Relaxed structures: Cd5OTe4

A uniaxial stress strained Cd5OTe4 along [001]. Positive strain is tensile. Indices refer to the conventional cell of the ordered crystal (I-4m2). The atoms and the rest of the lattice relaxed, so that the only stress is the imposed one.

Cd5OTe4 (I-4m2), -1.2% uniaxial strain along [001], relaxed in r2SCAN (VASP):
{"group": "I-4m2", "cell": {"a": 4.507, "c": 29.583}, "sites": [["Cd", "2a", 0, 0, 0], ["Cd", "4e", 0, 0, 0.2297], ["Cd", "4e", 0, 0, 0.3856], ["O", "2c", 0, 0.5, 0.25], ["Te", "4f", 0, 0.5, 0.0572], ["Te", "4f", 0, 0.5, 0.6713]]}

Cd5OTe4 (I-4m2), -1.2% uniaxial strain along [001], relaxed in PBEsol (VASP):
{"group": "I-4m2", "cell": {"a": 4.476, "c": 29.2}, "sites": [["Cd", "2a", 0, 0, 0], ["Cd", "4e", 0, 0, 0.2296], ["Cd", "4e", 0, 0, 0.3857], ["O", "2c", 0, 0.5, 0.25], ["Te", "4f", 0, 0.5, 0.0572], ["Te", "4f", 0, 0.5, 0.6713]]}

Cd5OTe4 (I-4m2), -2.4% uniaxial strain along [001], relaxed in r2SCAN (VASP):
{"group": "I-4m2", "cell": {"a": 4.526, "c": 29.224}, "sites": [["Cd", "2a", 0, 0, 0], ["Cd", "4e", 0, 0, 0.2305], ["Cd", "4e", 0, 0, 0.3854], ["O", "2c", 0, 0.5, 0.25], ["Te", "4f", 0, 0.5, 0.0573], ["Te", "4f", 0, 0.5, 0.6717]]}

Cd5OTe4 (I-4m2), -2.4% uniaxial strain along [001], relaxed in PBEsol (VASP):
{"group": "I-4m2", "cell": {"a": 4.495, "c": 28.846}, "sites": [["Cd", "2a", 0, 0, 0], ["Cd", "4e", 0, 0, 0.2304], ["Cd", "4e", 0, 0, 0.3855], ["O", "2c", 0, 0.5, 0.25], ["Te", "4f", 0, 0.5, 0.0573], ["Te", "4f", 0, 0.5, 0.6717]]}

Cd5OTe4 (I-4m2), -3.6% uniaxial strain along [001], relaxed in r2SCAN (VASP):
{"group": "I-4m2", "cell": {"a": 4.546, "c": 28.865}, "sites": [["Cd", "2a", 0, 0, 0], ["Cd", "4e", 0, 0, 0.2312], ["Cd", "4e", 0, 0, 0.3853], ["O", "2c", 0, 0.5, 0.25], ["Te", "4f", 0, 0.5, 0.0574], ["Te", "4f", 0, 0.5, 0.672]]}

Cd5OTe4 (I-4m2), -3.6% uniaxial strain along [001], relaxed in PBEsol (VASP):
{"group": "I-4m2", "cell": {"a": 4.514, "c": 28.491}, "sites": [["Cd", "2a", 0, 0, 0], ["Cd", "4e", 0, 0, 0.2311], ["Cd", "4e", 0, 0, 0.3853], ["O", "2c", 0, 0.5, 0.25], ["Te", "4f", 0, 0.5, 0.0574], ["Te", "4f", 0, 0.5, 0.6721]]}

Cd5OTe4 (I-4m2), -3.6% uniaxial strain along [001], other dimensions held, relaxed in r2SCAN (VASP):
{"group": "I-4m2", "cell": {"a": 4.488, "c": 28.865}, "sites": [["Cd", "2a", 0, 0, 0], ["Cd", "4e", 0, 0, 0.2312], ["Cd", "4e", 0, 0, 0.3854], ["O", "2c", 0, 0.5, 0.25], ["Te", "4f", 0, 0.5, 0.0573], ["Te", "4f", 0, 0.5, 0.6719]]}

Cd5OTe4 (I-4m2), -3.6% uniaxial strain along [001], other dimensions held, relaxed in PBEsol (VASP):
{"group": "I-4m2", "cell": {"a": 4.457, "c": 28.491}, "sites": [["Cd", "2a", 0, 0, 0], ["Cd", "4e", 0, 0, 0.2312], ["Cd", "4e", 0, 0, 0.3853], ["O", "2c", 0, 0.5, 0.25], ["Te", "4f", 0, 0.5, 0.0574], ["Te", "4f", 0, 0.5, 0.672]]}
